Relaxed structures from a DFT study of these cases:
- a single Mo adatom on Si(111), with one CH3 on each top Si atom
- a 2-atom Mo cluster on Si(111), with one CH3 on each top Si atom
- a 3-atom Mo cluster on Si(111), with one CH3 on each top Si atom
- a 4-atom Mo cluster on Si(111), with one CH3 on each top Si atom
- a 5-atom Mo cluster on Si(111), with one CH3 on each top Si atom
- a 6-atom Mo cluster on Si(111), with one CH3 on each top Si atom

They can include metastable forms and reference structures, such as a clean host or a free molecule. Learned potentials proposed many of the starting structures, and made any amorphous part.

A slab (C9H36MoSi54), relaxed in r2SCAN+rVV10 with the first 27 atoms held:
100
Lattice="11.531 0 0 -5.7655 9.9861 0 0 0 29.4" pbc="T T F"
H 1.919 1.111 2
H 5.762 1.111 2
H 9.606 1.111 2
H -0.003 4.44 2
H 3.841 4.44 2
H 7.684 4.44 2
H -1.925 7.769 2
H 1.919 7.769 2
H 5.762 7.769 2
Si 1.919 1.111 3.496
Si 5.762 1.111 3.496
Si 9.606 1.111 3.496
Si -0.003 4.44 3.496
Si 3.841 4.44 3.496
Si 7.684 4.44 3.496
Si -1.925 7.769 3.496
Si 1.919 7.769 3.496
Si 5.762 7.769 3.496
Si 3.841 0.002 4.28
Si 7.684 0.002 4.28
Si 11.528 0.002 4.28
Si 1.919 3.33 4.28
Si 5.762 3.33 4.28
Si 9.606 3.33 4.28
Si -0.003 6.659 4.28
Si 3.841 6.659 4.28
Si 7.684 6.659 4.28
Si 3.853 0.005 6.629
Si 7.679 0.002 6.628
Si 11.529 0.001 6.613
Si 1.922 3.334 6.628
Si 5.763 3.33 6.631
Si 9.598 3.339 6.629
Si 3.838 6.647 6.629
Si -0.003 6.659 6.635
Si 7.687 6.654 6.628
Si -0.008 2.221 7.382
Si 3.842 2.223 7.42
Si 7.681 2.22 7.42
Si 1.913 5.548 7.426
Si 5.764 5.546 7.419
Si -1.922 5.555 7.426
Si -3.843 8.882 7.382
Si 0.001 8.873 7.426
Si 3.843 8.873 7.382
Si -0.007 2.181 9.722
Si -3.881 8.901 9.723
Si 3.876 8.896 9.722
Si 3.854 2.223 9.773
Si 7.675 2.23 9.774
Si -1.96 5.548 9.772
Si 1.941 5.52 9.773
Si 5.759 5.536 9.773
Si 0.01 8.909 9.772
Si 1.924 1.123 10.542
Si 9.593 1.111 10.543
Si -0.03 4.365 10.511
Si -1.976 7.83 10.51
Si 1.998 7.781 10.512
Si 5.768 7.758 10.542
Si 5.765 1.114 10.585
Si 3.844 4.434 10.584
Si 7.68 4.441 10.584
Mo 0 6.658 11.272
C 9.587 1.038 12.448
C 1.866 1.163 12.448
C -0.084 4.384 12.423
C 2.005 7.728 12.423
C 5.835 7.787 12.447
C -1.93 7.861 12.421
C 5.731 1.123 12.491
C 7.687 4.406 12.491
C 3.868 4.458 12.491
H 10.171 0.19 12.809
H 8.566 0.927 12.82
H 0.84 1.079 12.81
H 2.278 2.103 12.82
H 0.744 3.818 12.847
H -1.032 3.991 12.787
H 6.44 6.957 12.817
H 2.82 7.107 12.792
H -2.832 7.421 12.846
H 2.075 8.73 12.847
H 6.281 8.715 12.809
H -1.799 8.878 12.79
H 2.445 0.349 12.886
H 6.263 0.26 12.897
H 4.703 1.083 12.858
H 10.005 1.944 12.889
H 6.195 2.026 12.891
H 8.239 3.539 12.858
H 4.418 3.605 12.891
H 2.854 4.429 12.895
H 6.672 4.35 12.889
H 8.163 5.3 12.898
H 0.001 5.403 12.913
H 4.346 5.368 12.859
H -1.087 7.28 12.909
H 1.08 7.29 12.911
H 4.842 7.698 12.889

A slab (C9H36MoSi54), relaxed in PBEsol with the first 27 atoms held:
100
Lattice="11.531 0 0 -5.7655 9.9861 0 0 0 29.4" pbc="T T F"
H 1.919 1.111 2
H 5.762 1.111 2
H 9.606 1.111 2
H -0.003 4.44 2
H 3.841 4.44 2
H 7.684 4.44 2
H -1.925 7.769 2
H 1.919 7.769 2
H 5.762 7.769 2
Si 1.919 1.111 3.496
Si 5.762 1.111 3.496
Si 9.606 1.111 3.496
Si -0.003 4.44 3.496
Si 3.841 4.44 3.496
Si 7.684 4.44 3.496
Si -1.925 7.769 3.496
Si 1.919 7.769 3.496
Si 5.762 7.769 3.496
Si 3.841 0.002 4.28
Si 7.684 0.002 4.28
Si 11.528 0.002 4.28
Si 1.919 3.33 4.28
Si 5.762 3.33 4.28
Si 9.606 3.33 4.28
Si -0.003 6.659 4.28
Si 3.841 6.659 4.28
Si 7.684 6.659 4.28
Si -0.002 0.002 6.608
Si 3.855 0.005 6.627
Si 7.678 0.004 6.626
Si 1.924 3.336 6.625
Si 5.763 3.331 6.628
Si 9.598 3.342 6.627
Si 3.837 6.646 6.627
Si -0.002 6.66 6.632
Si 7.687 6.654 6.626
Si -0.006 2.223 7.37
Si 3.844 2.224 7.414
Si 7.682 2.223 7.414
Si 1.912 5.549 7.424
Si 5.764 5.547 7.414
Si -1.921 5.558 7.424
Si -3.843 8.882 7.371
Si 0.002 8.874 7.423
Si 3.843 8.875 7.37
Si 0.001 2.175 9.708
Si -3.888 8.901 9.709
Si 3.882 8.907 9.708
Si 3.859 2.223 9.765
Si 7.676 2.238 9.765
Si 1.939 5.525 9.771
Si 5.756 5.535 9.765
Si -1.954 5.551 9.77
Si 0.012 8.909 9.77
Si 1.932 1.121 10.533
Si 9.595 1.121 10.533
Si -0.031 4.358 10.491
Si -1.98 7.841 10.493
Si 2.009 7.787 10.492
Si 5.764 7.756 10.533
Si 5.771 1.117 10.579
Si 3.842 4.433 10.578
Si 7.68 4.447 10.579
Mo 0 6.662 11.259
C 9.596 1.054 12.437
C 1.874 1.154 12.437
C -0.076 4.431 12.391
C 1.969 7.713 12.392
C -1.893 7.843 12.392
C 5.821 7.79 12.437
C 5.741 1.134 12.484
C 7.68 4.414 12.484
C 3.87 4.451 12.484
H 10.222 0.226 12.802
H 8.572 0.899 12.813
H 0.844 1.023 12.803
H 2.248 2.12 12.812
H 0.782 3.902 12.831
H -1.02 4.022 12.78
H 6.468 6.981 12.812
H 2.794 7.099 12.783
H -2.779 7.364 12.834
H 1.998 8.719 12.835
H 6.226 8.746 12.802
H -1.775 8.865 12.782
H 6.319 0.289 12.893
H 2.496 0.357 12.873
H 4.708 1.049 12.856
H 9.978 1.991 12.872
H 6.171 2.067 12.879
H 4.462 3.612 12.88
H 8.274 3.564 12.857
H 6.657 4.316 12.879
H 2.849 4.375 12.891
H 8.119 5.338 12.892
H 4.313 5.388 12.856
H -0.017 5.483 12.87
H 1.029 7.236 12.87
H -1.01 7.267 12.871
H 4.819 7.653 12.873

A slab (C9H36MoSi54), relaxed in rev-vdW-DF2 with the first 27 atoms held:
100
Lattice="11.531 0 0 -5.7655 9.9861 0 0 0 29.4" pbc="T T F"
H 1.919 1.111 2
H 5.762 1.111 2
H 9.606 1.111 2
H -0.003 4.44 2
H 3.841 4.44 2
H 7.684 4.44 2
H -1.925 7.769 2
H 1.919 7.769 2
H 5.762 7.769 2
Si 1.919 1.111 3.496
Si 5.762 1.111 3.496
Si 9.606 1.111 3.496
Si -0.003 4.44 3.496
Si 3.841 4.44 3.496
Si 7.684 4.44 3.496
Si -1.925 7.769 3.496
Si 1.919 7.769 3.496
Si 5.762 7.769 3.496
Si 3.841 0.002 4.28
Si 7.684 0.002 4.28
Si 11.528 0.002 4.28
Si 1.919 3.33 4.28
Si 5.762 3.33 4.28
Si 9.606 3.33 4.28
Si -0.003 6.659 4.28
Si 3.841 6.659 4.28
Si 7.684 6.659 4.28
Si 3.853 0.005 6.637
Si 7.678 0.003 6.637
Si 11.528 0.002 6.62
Si 1.922 3.335 6.637
Si 5.762 3.331 6.639
Si 9.597 3.341 6.638
Si 3.837 6.646 6.638
Si -0.003 6.659 6.642
Si 7.687 6.654 6.637
Si -0.008 2.222 7.397
Si 3.842 2.224 7.438
Si 7.681 2.221 7.438
Si 1.911 5.549 7.444
Si 5.764 5.547 7.438
Si -1.922 5.557 7.444
Si -3.844 8.883 7.397
Si 0.001 8.873 7.444
Si 3.842 8.874 7.397
Si -0.006 2.178 9.745
Si -3.886 8.904 9.745
Si 3.879 8.901 9.745
Si 3.856 2.224 9.799
Si 7.674 2.233 9.799
Si -1.957 5.549 9.798
Si 1.938 5.523 9.797
Si 5.758 5.536 9.799
Si 0.009 8.908 9.797
Si -0.031 4.36 10.541
Si -1.983 7.836 10.54
Si 2.004 7.784 10.539
Si 1.926 1.124 10.574
Si 5.766 1.114 10.617
Si 9.592 1.114 10.574
Si 3.841 4.435 10.617
Si 7.681 4.444 10.617
Si 5.767 7.758 10.574
Mo -0.002 6.662 11.307
C 9.588 1.04 12.49
C 5.736 1.122 12.533
C 1.865 1.164 12.489
C -0.078 4.389 12.46
C 7.687 4.411 12.533
C 3.865 4.459 12.533
C 2.008 7.731 12.459
C 5.834 7.79 12.489
C -1.933 7.861 12.459
H -1.024 3.978 12.834
H 2.835 7.114 12.833
H -1.818 8.885 12.835
H 10.196 0.201 12.854
H 6.296 0.268 12.94
H 2.468 0.359 12.932
H 8.563 0.904 12.864
H 0.834 1.054 12.854
H 4.704 1.055 12.905
H 6.181 2.044 12.934
H 9.987 1.964 12.932
H 2.256 2.122 12.863
H 4.44 3.612 12.934
H 8.265 3.553 12.905
H 0.769 3.837 12.888
H 6.667 4.331 12.933
H 2.845 4.402 12.94
H 8.143 5.325 12.941
H 4.324 5.386 12.905
H 6.465 6.97 12.862
H -1.072 7.288 12.949
H -2.833 7.4 12.886
H 4.836 7.674 12.933
H 2.07 8.742 12.883
H 6.259 8.736 12.853
H -0.009 5.42 12.951
H 1.083 7.282 12.956

A slab (C9H36Mo2Si54), relaxed in r2SCAN+rVV10 with the first 27 atoms held:
101
Lattice="11.531 0 0 -5.7655 9.9861 0 0 0 29.4" pbc="T T F"
H 1.919 1.111 2
H 5.762 1.111 2
H 9.606 1.111 2
H -0.003 4.44 2
H 3.841 4.44 2
H 7.684 4.44 2
H -1.925 7.769 2
H 1.919 7.769 2
H 5.762 7.769 2
Si 1.919 1.111 3.496
Si 5.762 1.111 3.496
Si 9.606 1.111 3.496
Si -0.003 4.44 3.496
Si 3.841 4.44 3.496
Si 7.684 4.44 3.496
Si -1.925 7.769 3.496
Si 1.919 7.769 3.496
Si 5.762 7.769 3.496
Si 3.841 0.002 4.28
Si 7.684 0.002 4.28
Si 11.528 0.002 4.28
Si 1.919 3.33 4.28
Si 5.762 3.33 4.28
Si 9.606 3.33 4.28
Si -0.003 6.659 4.28
Si 3.841 6.659 4.28
Si 7.684 6.659 4.28
Si 7.684 0.001 6.629
Si 11.528 0.001 6.629
Si 1.917 3.33 6.628
Si 5.763 3.329 6.628
Si 9.606 3.33 6.628
Si -3.846 6.66 6.627
Si -0.005 6.662 6.627
Si 3.841 6.66 6.628
Si -1.925 9.985 6.627
Si -0.004 2.22 7.413
Si 3.84 2.218 7.407
Si 7.684 2.22 7.413
Si -1.924 5.55 7.412
Si 5.764 5.55 7.409
Si 1.916 5.552 7.405
Si -3.848 8.878 7.414
Si -0.003 8.879 7.416
Si 3.841 8.878 7.414
Si -0.003 2.22 9.763
Si 3.841 2.211 9.754
Si 7.686 2.22 9.763
Si -1.923 5.551 9.761
Si 1.911 5.555 9.753
Si 5.771 5.552 9.758
Si -3.847 8.876 9.764
Si -0.003 8.88 9.767
Si 3.842 8.878 9.764
Si 3.838 4.439 10.507
Si 1.918 1.11 10.554
Si 5.764 1.114 10.557
Si 9.607 1.11 10.556
Si -0.003 4.439 10.552
Si 7.689 4.438 10.551
Si -1.925 7.768 10.556
Si 1.92 7.771 10.555
Si 5.762 7.768 10.557
C 3.816 4.434 12.425
C 1.916 1.107 12.46
C 5.753 1.124 12.463
C 9.605 1.109 12.461
C 0.002 4.44 12.459
C 7.7 4.441 12.455
C -1.93 7.765 12.462
C 1.915 7.77 12.461
C 5.757 7.758 12.462
H 0.903 0.987 12.848
H 4.739 0.998 12.848
H 4.433 3.608 12.799
H 8.304 3.62 12.847
H 2.793 4.313 12.788
H 4.224 5.38 12.801
H 8.111 5.375 12.842
H -2.943 7.648 12.85
H 0.902 7.646 12.848
H 2.523 0.289 12.851
H 6.363 0.313 12.864
H 10.201 0.283 12.853
H 8.591 1.007 12.851
H 2.317 2.041 12.858
H 10.021 2.039 12.854
H 6.146 2.063 12.859
H 0.6 3.615 12.851
H -1.011 4.332 12.851
H 6.692 4.332 12.866
H 0.414 5.372 12.85
H -1.325 6.946 12.854
H 6.342 6.925 12.858
H 2.528 6.959 12.86
H 4.743 7.66 12.854
H -1.525 8.699 12.857
H 2.311 8.708 12.853
H 6.179 8.682 12.863
Mo 4.272 4.531 15.28
Mo 6.096 5.047 15.937

A slab (C9H36Mo2Si54), relaxed in r2SCAN+rVV10 with the first 27 atoms held:
101
Lattice="11.531 0 0 -5.7655 9.9861 0 0 0 29.4" pbc="T T F"
H 1.919 1.111 2
H 5.762 1.111 2
H 9.606 1.111 2
H -0.003 4.44 2
H 3.841 4.44 2
H 7.684 4.44 2
H -1.925 7.769 2
H 1.919 7.769 2
H 5.762 7.769 2
Si 1.919 1.111 3.496
Si 5.762 1.111 3.496
Si 9.606 1.111 3.496
Si -0.003 4.44 3.496
Si 3.841 4.44 3.496
Si 7.684 4.44 3.496
Si -1.925 7.769 3.496
Si 1.919 7.769 3.496
Si 5.762 7.769 3.496
Si 3.841 0.002 4.28
Si 7.684 0.002 4.28
Si 11.528 0.002 4.28
Si 1.919 3.33 4.28
Si 5.762 3.33 4.28
Si 9.606 3.33 4.28
Si -0.003 6.659 4.28
Si 3.841 6.659 4.28
Si 7.684 6.659 4.28
Si 3.841 0.003 6.628
Si 7.687 0.002 6.627
Si 11.526 0.003 6.627
Si 1.918 3.33 6.629
Si 5.762 3.33 6.629
Si 9.606 3.329 6.627
Si -0.003 6.658 6.628
Si 3.84 6.659 6.629
Si 7.683 6.659 6.628
Si -0.004 2.221 7.414
Si 3.84 2.221 7.413
Si 7.684 2.22 7.412
Si -1.926 5.548 7.409
Si 1.919 5.549 7.414
Si 5.762 5.549 7.413
Si -3.849 8.88 7.406
Si 0 8.879 7.406
Si 3.841 8.877 7.416
Si -0.004 2.222 9.764
Si 3.841 2.222 9.763
Si 7.685 2.22 9.762
Si -1.925 5.541 9.758
Si 1.919 5.549 9.763
Si 5.762 5.549 9.763
Si -3.854 8.884 9.753
Si 0.007 8.883 9.753
Si 3.842 8.878 9.767
Si -1.924 7.772 10.507
Si 1.919 1.113 10.553
Si 5.762 1.113 10.553
Si 9.606 1.112 10.556
Si -0.002 4.44 10.556
Si 3.84 4.44 10.556
Si 7.681 4.438 10.553
Si 1.92 7.767 10.555
Si 5.765 7.766 10.556
C -1.923 7.79 12.425
C 1.912 1.113 12.459
C 5.756 1.104 12.459
C 9.603 1.113 12.462
C -0.012 4.444 12.461
C 3.836 4.438 12.461
C 7.676 4.424 12.457
C 1.918 7.767 12.461
C 5.776 7.767 12.462
H 0.898 0.997 12.846
H 4.742 0.997 12.847
H 8.272 3.595 12.843
H 2.822 4.33 12.849
H 6.662 4.317 12.846
H -1.305 6.966 12.802
H -2.947 7.665 12.793
H -1.523 8.739 12.79
H 2.517 0.296 12.858
H 6.356 0.28 12.851
H 10.209 0.296 12.856
H 8.589 0.995 12.85
H 2.316 2.048 12.851
H 6.168 2.034 12.856
H 10.004 2.049 12.855
H 0.574 3.614 12.86
H 4.435 3.615 12.854
H -1.029 4.353 12.851
H 8.092 5.346 12.873
H 0.408 5.369 12.86
H 4.247 5.369 12.856
H 2.533 6.954 12.853
H 6.389 6.953 12.856
H 0.909 7.638 12.857
H 4.767 7.645 12.86
H 2.314 8.705 12.854
H 6.176 8.705 12.852
Mo -2.01 7.34 15.278
Mo -2.179 5.455 15.941

A slab (C9H36Mo2Si54), relaxed in r2SCAN+rVV10 with the first 27 atoms held:
101
Lattice="11.531 0 0 -5.7655 9.9861 0 0 0 29.4" pbc="T T F"
H 1.919 1.111 2
H 5.762 1.111 2
H 9.606 1.111 2
H -0.003 4.44 2
H 3.841 4.44 2
H 7.684 4.44 2
H -1.925 7.769 2
H 1.919 7.769 2
H 5.762 7.769 2
Si 1.919 1.111 3.496
Si 5.762 1.111 3.496
Si 9.606 1.111 3.496
Si -0.003 4.44 3.496
Si 3.841 4.44 3.496
Si 7.684 4.44 3.496
Si -1.925 7.769 3.496
Si 1.919 7.769 3.496
Si 5.762 7.769 3.496
Si 3.841 0.002 4.28
Si 7.684 0.002 4.28
Si 11.528 0.002 4.28
Si 1.919 3.33 4.28
Si 5.762 3.33 4.28
Si 9.606 3.33 4.28
Si -0.003 6.659 4.28
Si 3.841 6.659 4.28
Si 7.684 6.659 4.28
Si 3.842 0.001 6.626
Si 7.684 0 6.625
Si 11.529 0.001 6.627
Si 1.919 3.33 6.627
Si 5.762 3.329 6.627
Si 9.607 3.329 6.627
Si -0.003 6.659 6.625
Si 3.841 6.659 6.627
Si 7.685 6.658 6.627
Si -0.002 2.22 7.411
Si 3.841 2.219 7.408
Si 7.684 2.219 7.408
Si -1.923 5.548 7.408
Si 1.919 5.55 7.408
Si 5.763 5.548 7.412
Si -3.844 8.877 7.408
Si -0.002 8.877 7.411
Si 3.841 8.878 7.408
Si -0.001 2.22 9.76
Si 3.843 2.213 9.756
Si 7.687 2.215 9.755
Si 5.765 5.548 9.763
Si -1.917 5.552 9.756
Si 1.917 5.551 9.755
Si -3.84 8.88 9.755
Si -0.001 8.877 9.76
Si 3.837 8.881 9.756
Si 3.836 4.433 10.531
Si 7.695 4.435 10.532
Si 5.764 7.776 10.532
Si 1.92 1.109 10.551
Si 5.765 1.109 10.552
Si 9.609 1.111 10.551
Si 0.001 4.438 10.551
Si -1.921 7.768 10.552
Si 1.921 7.768 10.552
C 3.817 4.436 12.439
C 7.7 4.419 12.44
C 5.773 7.789 12.44
C 1.917 1.098 12.456
C 5.753 1.106 12.457
C 9.599 1.117 12.456
C 0.009 4.441 12.456
C -1.915 7.761 12.457
C 1.921 7.779 12.457
H 2.498 0.26 12.845
H 0.901 1.009 12.844
H 4.737 0.99 12.839
H 8.582 1.034 12.842
H 10.031 2.041 12.847
H 0.592 3.605 12.846
H 8.348 3.638 12.84
H 4.48 3.668 12.846
H 6.687 4.224 12.809
H 2.816 4.259 12.836
H 0.444 5.363 12.846
H 4.147 5.414 12.81
H 8.037 5.377 12.845
H -1.308 6.939 12.842
H 6.45 7.01 12.811
H 4.775 7.6 12.842
H 0.908 7.666 12.848
H 2.325 8.716 12.842
H 6.123 8.741 12.841
H 6.354 0.285 12.852
H 10.177 0.283 12.858
H 2.348 2.017 12.858
H 6.156 2.037 12.86
H -1.003 4.356 12.854
H 2.524 6.964 12.861
H -2.923 7.647 12.858
H -1.505 8.692 12.851
Mo 5.738 5.549 14.931
Mo 5.683 5.547 16.947

A slab (C9H36Mo2Si54), relaxed in r2SCAN+rVV10 with the first 27 atoms held:
101
Lattice="11.531 0 0 -5.7655 9.9861 0 0 0 29.4" pbc="T T F"
H 1.919 1.111 2
H 5.762 1.111 2
H 9.606 1.111 2
H -0.003 4.44 2
H 3.841 4.44 2
H 7.684 4.44 2
H -1.925 7.769 2
H 1.919 7.769 2
H 5.762 7.769 2
Si 1.919 1.111 3.496
Si 5.762 1.111 3.496
Si 9.606 1.111 3.496
Si -0.003 4.44 3.496
Si 3.841 4.44 3.496
Si 7.684 4.44 3.496
Si -1.925 7.769 3.496
Si 1.919 7.769 3.496
Si 5.762 7.769 3.496
Si 3.841 0.002 4.28
Si 7.684 0.002 4.28
Si 11.528 0.002 4.28
Si 1.919 3.33 4.28
Si 5.762 3.33 4.28
Si 9.606 3.33 4.28
Si -0.003 6.659 4.28
Si 3.841 6.659 4.28
Si 7.684 6.659 4.28
Si 3.84 0.001 6.627
Si 7.685 0.001 6.628
Si 11.528 0.002 6.628
Si -1.923 3.33 6.628
Si 1.918 3.33 6.627
Si 5.763 3.331 6.627
Si -3.846 6.66 6.628
Si -0.003 6.658 6.626
Si 3.841 6.66 6.628
Si -0.003 2.22 7.416
Si 3.84 2.221 7.41
Si 7.685 2.221 7.411
Si -1.925 5.55 7.414
Si 1.918 5.55 7.412
Si 5.763 5.551 7.412
Si -3.847 8.879 7.415
Si -0.003 8.877 7.411
Si 3.841 8.879 7.415
Si -0.003 2.221 9.766
Si 3.838 2.221 9.757
Si 7.687 2.22 9.759
Si -1.923 5.551 9.764
Si 1.914 5.553 9.759
Si 5.764 5.553 9.76
Si -3.846 8.88 9.764
Si -0.003 8.871 9.759
Si 3.841 8.879 9.763
Si 5.761 1.107 10.534
Si 3.838 4.444 10.538
Si 7.684 4.44 10.548
Si 1.919 1.112 10.559
Si 9.606 1.111 10.558
Si -0.003 4.439 10.558
Si -1.926 7.769 10.558
Si 1.92 7.769 10.556
Si 5.763 7.771 10.557
C 5.768 1.114 12.445
C 3.843 4.435 12.447
C 1.928 1.115 12.464
C 9.605 1.113 12.463
C 0.001 4.441 12.463
C 7.685 4.442 12.457
C -1.923 7.771 12.463
C 1.92 7.768 12.461
C 5.765 7.767 12.462
H 4.754 1.042 12.845
H 6.216 2.05 12.802
H 4.453 3.597 12.805
H 6.665 4.335 12.84
H 2.538 0.299 12.856
H 6.353 0.289 12.853
H 10.214 0.296 12.854
H 0.919 0.998 12.862
H 8.594 0.993 12.858
H 10.008 2.048 12.855
H 2.333 2.05 12.855
H 0.607 3.622 12.853
H 8.281 3.618 12.853
H -1.01 4.327 12.857
H 2.84 4.314 12.857
H 0.409 5.375 12.853
H 4.268 5.356 12.851
H 8.09 5.373 12.855
H 2.523 6.947 12.852
H -1.316 6.952 12.853
H 6.377 6.952 12.851
H 4.755 7.645 12.857
H -2.934 7.656 12.856
H 0.908 7.656 12.854
H -1.517 8.705 12.855
H 2.331 8.7 12.853
H 6.167 8.703 12.853
Mo 5.523 3.053 15.182
Mo 5.006 2.637 17.084

A slab (C9H36Mo2Si54), relaxed in r2SCAN+rVV10 with the first 27 atoms held:
101
Lattice="11.531 0 0 -5.7655 9.9861 0 0 0 29.4" pbc="T T F"
H 1.919 1.111 2
H 5.762 1.111 2
H 9.606 1.111 2
H -0.003 4.44 2
H 3.841 4.44 2
H 7.684 4.44 2
H -1.925 7.769 2
H 1.919 7.769 2
H 5.762 7.769 2
Si 1.919 1.111 3.496
Si 5.762 1.111 3.496
Si 9.606 1.111 3.496
Si -0.003 4.44 3.496
Si 3.841 4.44 3.496
Si 7.684 4.44 3.496
Si -1.925 7.769 3.496
Si 1.919 7.769 3.496
Si 5.762 7.769 3.496
Si 3.841 0.002 4.28
Si 7.684 0.002 4.28
Si 11.528 0.002 4.28
Si 1.919 3.33 4.28
Si 5.762 3.33 4.28
Si 9.606 3.33 4.28
Si -0.003 6.659 4.28
Si 3.841 6.659 4.28
Si 7.684 6.659 4.28
Si -0.004 0.005 6.625
Si -1.917 3.331 6.634
Si 1.936 3.333 6.628
Si 5.8 3.305 6.633
Si 3.851 6.642 6.63
Si -3.831 6.667 6.622
Si -0.013 6.664 6.628
Si -1.92 9.975 6.622
Si 1.923 9.972 6.635
Si 0.011 2.227 7.401
Si 3.869 2.207 7.384
Si 7.717 2.196 7.448
Si -1.933 5.547 7.431
Si 5.797 5.527 7.383
Si 1.904 5.56 7.397
Si -3.849 8.885 7.408
Si -0.007 8.883 7.436
Si 3.85 8.861 7.404
Si -0.003 2.255 9.743
Si 3.735 2.339 9.69
Si 5.589 5.59 9.689
Si 1.722 5.665 9.722
Si 3.821 8.857 9.747
Si 7.796 2.141 9.813
Si -2.025 5.569 9.79
Si -3.88 8.91 9.756
Si -0.066 8.943 9.796
Si 3.598 4.581 10.421
Si 9.701 1.055 10.542
Si 1.897 1.16 10.52
Si -0.096 4.471 10.549
Si 5.738 7.772 10.527
Si -1.98 7.797 10.562
Si 1.855 7.834 10.552
Si 5.933 1.092 10.738
Si 7.786 4.274 10.734
Mo 4.616 2.785 11.944
Mo 5.683 4.664 11.944
C 9.827 0.975 12.441
C 1.93 1.218 12.428
C 0.122 4.506 12.438
C 1.976 7.689 12.445
C 5.798 7.747 12.443
C -2.041 7.801 12.464
C 8.15 4.24 12.643
H 10.519 0.184 12.723
C 6.053 0.777 12.656
H 1.177 4.333 12.67
H 2.643 6.857 12.693
H 2.807 0.711 12.84
H 1.938 2.253 12.782
H -0.147 5.482 12.843
H 6.466 6.962 12.823
H -2.916 7.257 12.821
H 6.209 8.683 12.827
H 1.049 0.742 12.859
H 8.872 0.742 12.908
H 10.198 1.909 12.864
H -2.63 4.973 12.937
H -1.156 7.336 12.9
H 1.006 7.479 12.897
H 4.811 7.6 12.885
H 2.371 8.598 12.899
H -2.11 8.818 12.852
H -0.017 9.754 12.929
H 7.047 0.975 13.048
H 8.457 3.247 12.965
H -0.474 3.753 12.954
H 5.399 1.432 13.312
H 7.276 4.467 13.326
C 4.396 3.931 13.898
H 4.787 4.994 13.899
H 3.334 4.085 14.11
H 4.87 3.483 14.777

A slab (C9H36Mo2Si54), relaxed in PBEsol with the first 27 atoms held:
101
Lattice="11.531 0 0 -5.7655 9.9861 0 0 0 29.4" pbc="T T F"
H 1.919 1.111 2
H 5.762 1.111 2
H 9.606 1.111 2
H -0.003 4.44 2
H 3.841 4.44 2
H 7.684 4.44 2
H -1.925 7.769 2
H 1.919 7.769 2
H 5.762 7.769 2
Si 1.919 1.111 3.496
Si 5.762 1.111 3.496
Si 9.606 1.111 3.496
Si -0.003 4.44 3.496
Si 3.841 4.44 3.496
Si 7.684 4.44 3.496
Si -1.925 7.769 3.496
Si 1.919 7.769 3.496
Si 5.762 7.769 3.496
Si 3.841 0.002 4.28
Si 7.684 0.002 4.28
Si 11.528 0.002 4.28
Si 1.919 3.33 4.28
Si 5.762 3.33 4.28
Si 9.606 3.33 4.28
Si -0.003 6.659 4.28
Si 3.841 6.659 4.28
Si 7.684 6.659 4.28
Si 3.84 0 6.625
Si 7.684 0.002 6.625
Si 11.528 0.001 6.625
Si 1.918 3.33 6.625
Si 5.763 3.33 6.626
Si 9.606 3.33 6.625
Si -0.004 6.662 6.624
Si 3.843 6.66 6.625
Si 7.685 6.659 6.625
Si -0.004 2.22 7.406
Si 3.84 2.219 7.402
Si 7.685 2.22 7.408
Si -1.923 5.55 7.404
Si 5.764 5.549 7.407
Si 1.918 5.552 7.4
Si -3.848 8.877 7.407
Si -0.003 8.88 7.408
Si 3.841 8.879 7.407
Si 3.84 2.21 9.748
Si -1.925 5.551 9.75
Si 1.909 5.557 9.746
Si -0.004 2.22 9.753
Si 7.686 2.22 9.755
Si 5.772 5.553 9.756
Si -3.847 8.876 9.755
Si -0.004 8.881 9.756
Si 3.842 8.878 9.754
Si 1.916 1.109 10.543
Si 5.765 1.114 10.547
Si 9.607 1.11 10.545
Si -0.005 4.439 10.54
Si 3.837 4.44 10.499
Si 7.69 4.437 10.546
Si -1.925 7.768 10.544
Si 1.919 7.773 10.544
Si 5.762 7.77 10.55
C 1.913 1.1 12.448
C 9.61 1.107 12.449
C 0.003 4.44 12.446
C 3.803 4.428 12.424
C 7.731 4.444 12.449
C -1.926 7.767 12.449
C 1.911 7.779 12.449
C 5.753 1.121 12.452
C 5.757 7.765 12.453
H 2.558 0.297 12.838
H 10.243 0.295 12.84
H 0.896 0.938 12.837
H 4.736 0.945 12.838
H 8.592 0.966 12.845
H 9.997 2.061 12.843
H 0.636 3.628 12.838
H 4.456 3.609 12.79
H 8.372 3.633 12.829
H -1.014 4.295 12.843
H 2.767 4.267 12.769
H 0.387 5.395 12.839
H 4.182 5.4 12.804
H 8.134 5.399 12.824
H -1.282 6.966 12.842
H -2.943 7.61 12.842
H 0.895 7.612 12.838
H 4.736 7.644 12.848
H -1.553 8.726 12.842
H 2.269 8.745 12.837
H 6.405 0.329 12.852
H 2.28 2.056 12.854
H 6.106 2.083 12.856
H 6.729 4.314 12.899
H 6.365 6.939 12.859
H 2.566 6.992 12.857
H 6.159 8.71 12.852
Mo 4.242 4.488 15.123
Mo 5.964 4.976 15.789
